Relaxed structures: F-43m GaSb(100) on I-42m Cu2CdSnTe4(001)

2 cells of GaSb(100) on 1 of Cu2CdSnTe4(001), with [001] along [100]; the film is strained by +1.7% and +1.7% in the plane and −1.5% along its normal. The learned potential PET-MAD placed the film on the substrate, for up to three pairs of terminations. DFT then relaxed up to 6 Å on each side of the interface, with the rest of the substrate held and the rest of the film rigid, and the same atoms of each slab alone.

The interface (4 Cd, 8 Cu, 16 Ga, 16 Sb, 4 Sn and 16 Te atoms), relaxed in r2SCAN+rVV10:
64
Lattice="6.2137 0 0 0 6.2137 0 0 0 60.48" pbc="T T F"
Cu 3.115 0.028 7.17
Te 4.884 1.679 7.164
Te 1.371 4.562 7.164
Cd 3.104 3.095 8.872
Sn 6.209 6.207 8.944
Te 1.55 1.54 10.681
Te 4.655 4.668 10.68
Cu 3.107 0 12.007
Cu 0 3.107 12.007
Te 4.648 1.566 13.341
Te 1.566 4.648 13.341
Cd 0 0 15.095
Sn 3.107 3.107 15.095
Te 1.566 1.566 16.848
Te 4.648 4.648 16.848
Cu 3.107 0 18.182
Cu 0 3.107 18.182
Te 4.673 1.541 19.516
Te 1.541 4.673 19.516
Sn 0 0 21.27
Cd 3.107 3.107 21.27
Te 1.541 1.541 23.024
Te 4.673 4.673 23.024
Cu 3.107 0 24.357
Cu 0 3.107 24.357
Te 4.647 1.576 25.689
Te 1.566 4.637 25.689
Cd 6.207 6.208 27.412
Sn 3.101 3.101 27.47
Te 1.508 1.554 29.216
Te 4.689 4.651 29.215
Cu 6.204 3.101 30.592
Ga 3.096 6.208 30.881
Sb 4.767 1.625 32.052
Sb 1.428 4.574 32.053
Ga 3.096 3.098 33.539
Ga 6.202 6.206 33.582
Sb 1.548 1.55 35.068
Sb 4.644 4.646 35.067
Ga 6.203 3.098 36.565
Ga 3.096 6.205 36.565
Sb 4.649 1.545 38.069
Sb 1.543 4.652 38.069
Ga 3.096 3.098 39.573
Ga 6.203 6.205 39.573
Sb 1.543 1.545 41.077
Sb 4.649 4.652 41.077
Ga 6.203 3.098 42.581
Ga 3.096 6.205 42.581
Sb 4.649 1.545 44.085
Sb 1.543 4.652 44.085
Ga 3.096 3.098 45.589
Ga 6.203 6.205 45.589
Sb 1.543 1.545 47.093
Sb 4.649 4.652 47.093
Ga 6.203 3.098 48.597
Ga 3.096 6.205 48.597
Sb 4.658 1.546 50.091
Sb 1.54 4.643 50.09
Ga 3.098 3.096 51.641
Ga 6.204 6.201 51.64
Sb 1.766 1.319 53.227
Sb 4.44 4.858 53.227
Ga 6.211 3.089 53.313

The strained slab of F-43m GaSb(100) alone (16 Ga and 16 Sb atoms), relaxed in r2SCAN+rVV10:
32
Lattice="6.2137 0 0 0 6.2137 0 0 0 34.56" pbc="T T F"
Ga 3.095 6.206 6.528
Sb 4.867 1.764 6.623
Sb 1.323 4.434 6.623
Ga 3.092 3.096 8.238
Ga 6.199 6.203 8.238
Sb 1.54 1.54 9.769
Sb 4.644 4.65 9.769
Ga 6.198 3.093 11.264
Ga 3.091 6.2 11.264
Sb 4.645 1.54 12.768
Sb 1.538 4.647 12.768
Ga 3.091 3.093 14.272
Ga 6.198 6.2 14.272
Sb 1.538 1.54 15.776
Sb 4.645 4.647 15.776
Ga 6.198 3.093 17.28
Ga 3.091 6.2 17.28
Sb 4.645 1.54 18.784
Sb 1.538 4.647 18.784
Ga 3.091 3.093 20.288
Ga 6.198 6.2 20.288
Sb 1.538 1.54 21.792
Sb 4.645 4.647 21.792
Ga 6.198 3.093 23.296
Ga 3.091 6.2 23.296
Sb 4.653 1.541 24.79
Sb 1.535 4.639 24.789
Ga 3.093 3.091 26.34
Ga 6.199 6.196 26.34
Sb 1.761 1.315 27.927
Sb 4.435 4.854 27.926
Ga 6.206 3.085 28.012

The interface (4 Cd, 8 Cu, 16 Ga, 16 Sb, 4 Sn and 16 Te atoms), relaxed in r2SCAN+rVV10:
64
Lattice="6.2137 0 0 0 6.2137 0 0 0 61.44" pbc="T T F"
Cu 3.115 0.028 6.734
Te 4.884 1.679 6.728
Te 1.371 4.562 6.728
Cd 3.104 3.095 8.436
Sn 6.209 6.207 8.508
Te 1.55 1.54 10.245
Te 4.655 4.668 10.244
Cu 3.107 0 11.571
Cu 0 3.107 11.571
Te 4.648 1.566 12.905
Te 1.566 4.648 12.905
Cd 0 0 14.659
Sn 3.107 3.107 14.659
Te 1.566 1.566 16.413
Te 4.648 4.648 16.413
Cu 3.107 0 17.747
Cu 0 3.107 17.747
Te 4.673 1.541 19.081
Te 1.541 4.673 19.081
Sn 0 0 20.834
Cd 3.107 3.107 20.834
Te 1.541 1.541 22.588
Te 4.673 4.673 22.588
Cu 3.107 0 23.922
Cu 0 3.107 23.922
Te 1.554 4.658 25.205
Te 4.679 1.54 25.31
Sn 2.93 2.936 27.045
Cd 6.104 6.028 27.013
Te 1.639 1.032 28.934
Te 4.881 4.164 28.856
Cu 6.211 2.468 30.234
Sb 3.129 5.523 30.714
Ga 4.951 1.171 31.752
Ga 1.278 3.716 31.78
Sb 3.124 2.435 33.286
Sb 0.026 5.573 33.284
Ga 1.591 0.878 34.812
Ga 4.679 4.008 34.794
Sb 0.028 2.442 36.308
Sb 3.135 5.549 36.308
Ga 4.688 0.889 37.812
Ga 1.581 3.996 37.812
Sb 3.135 2.442 39.316
Sb 0.028 5.549 39.316
Ga 1.581 0.889 40.82
Ga 4.688 3.996 40.82
Sb 0.028 2.442 42.324
Sb 3.135 5.549 42.324
Ga 4.688 0.889 43.828
Ga 1.581 3.996 43.828
Sb 3.135 2.442 45.332
Sb 0.028 5.549 45.332
Ga 1.581 0.889 46.836
Ga 4.688 3.996 46.836
Sb 0.028 2.442 48.34
Sb 3.135 5.549 48.34
Ga 4.671 0.875 49.85
Ga 1.593 4.014 49.849
Sb 3.143 2.454 51.376
Sb 0.035 5.56 51.378
Ga 1.18 1.311 52.761
Ga 5.113 3.589 52.761
Sb 6.208 2.41 54.736

The strained slab of F-43m GaSb(100) alone (16 Ga and 16 Sb atoms), relaxed in r2SCAN+rVV10:
32
Lattice="6.2137 0 0 0 6.2137 0 0 0 38.4" pbc="T T F"
Sb 2.578 6.109 7.043
Ga 4.384 0.428 8.739
Ga 2.045 4.302 8.737
Sb 3.256 2.42 10.148
Sb 0.055 5.431 10.148
Ga 1.591 0.883 11.628
Ga 4.716 3.972 11.72
Sb 0.052 2.425 13.181
Sb 3.159 5.532 13.181
Ga 4.712 0.872 14.685
Ga 1.605 3.979 14.685
Sb 3.159 2.425 16.189
Sb 0.052 5.532 16.189
Ga 1.605 0.872 17.692
Ga 4.712 3.979 17.692
Sb 0.052 2.425 19.197
Sb 3.159 5.532 19.197
Ga 4.712 0.872 20.701
Ga 1.605 3.979 20.701
Sb 3.159 2.425 22.204
Sb 0.052 5.532 22.204
Ga 1.605 0.872 23.709
Ga 4.712 3.979 23.709
Sb 0.052 2.425 25.213
Sb 3.159 5.532 25.213
Ga 4.695 0.857 26.722
Ga 1.617 3.996 26.722
Sb 3.167 2.437 28.249
Sb 0.059 5.543 28.25
Ga 1.204 1.294 29.634
Ga 5.137 3.572 29.633
Sb 0.019 2.393 31.608
